Relaxed crystal structures

TiMoC (P4/nmm), relaxed in r2SCAN:
{"group": "P4/nmm", "origin": 2, "cell": {"a": 3.15, "c": 7.522}, "sites": [["Ti", "2c", 0.25, 0.25, 0.1344], ["Mo", "2c", 0.25, 0.25, 0.5863], ["C", "2c", 0.25, 0.25, 0.858]]}

NiZnGa (P4/nmm), relaxed in r2SCAN:
{"group": "P4/nmm", "origin": 2, "cell": {"a": 3.064, "c": 8.17}, "sites": [["Ni", "2c", 0.25, 0.25, 0.7408], ["Zn", "2c", 0.25, 0.25, 0.085], ["Ga", "2c", 0.25, 0.25, 0.4015]]}

ZrMoSe (P4/nmm), relaxed in r2SCAN:
{"group": "P4/nmm", "origin": 2, "cell": {"a": 3.461, "c": 10.075}, "sites": [["Zr", "2c", 0.25, 0.25, 0.2632], ["Mo", "2c", 0.25, 0.25, 0.5681], ["Se", "2c", 0.25, 0.25, 0.8488]]}

Mo2N (P4/nmm), relaxed in revTPSS:
{"group": "P4/nmm", "origin": 2, "cell": {"a": 3.026, "c": 7.749}, "sites": [["Mo", "2c", 0.25, 0.25, 0.1615], ["Mo", "2c", 0.25, 0.25, 0.6078], ["N", "2c", 0.25, 0.25, 0.8767]]}

TaMoC (P4/nmm), relaxed in revTPSS:
{"group": "P4/nmm", "origin": 2, "cell": {"a": 3.153, "c": 7.671}, "sites": [["Ta", "2c", 0.25, 0.25, 0.1443], ["Mo", "2c", 0.25, 0.25, 0.5875], ["C", "2c", 0.25, 0.25, 0.8627]]}

NbWC (P4/nmm), relaxed in r2SCAN:
{"group": "P4/nmm", "origin": 2, "cell": {"a": 3.212, "c": 7.623}, "sites": [["Nb", "2c", 0.25, 0.25, 0.1413], ["W", "2c", 0.25, 0.25, 0.5874], ["C", "2c", 0.25, 0.25, 0.8595]]}

W2C (P4/nmm), relaxed in revTPSS:
{"group": "P4/nmm", "origin": 2, "cell": {"a": 3.041, "c": 7.841}, "sites": [["W", "2c", 0.25, 0.25, 0.1605], ["W", "2c", 0.25, 0.25, 0.6054], ["C", "2c", 0.25, 0.25, 0.878]]}

ScTiN (P4/nmm), relaxed in revTPSS:
{"group": "P4/nmm", "origin": 2, "cell": {"a": 3.185, "c": 8.051}, "sites": [["Sc", "2c", 0.25, 0.25, 0.1335], ["Ti", "2c", 0.25, 0.25, 0.6032], ["N", "2c", 0.25, 0.25, 0.8563]]}

ZrVO (P4/nmm), relaxed in r2SCAN:
{"group": "P4/nmm", "origin": 2, "cell": {"a": 3.15, "c": 7.69}, "sites": [["Zr", "2c", 0.25, 0.25, 0.1819], ["V", "2c", 0.25, 0.25, 0.5793], ["O", "2c", 0.25, 0.25, 0.8669]]}

NbMoC (P4/nmm), relaxed in r2SCAN:
{"group": "P4/nmm", "origin": 2, "cell": {"a": 3.192, "c": 7.657}, "sites": [["Nb", "2c", 0.25, 0.25, 0.1411], ["Mo", "2c", 0.25, 0.25, 0.5862], ["C", "2c", 0.25, 0.25, 0.8594]]}
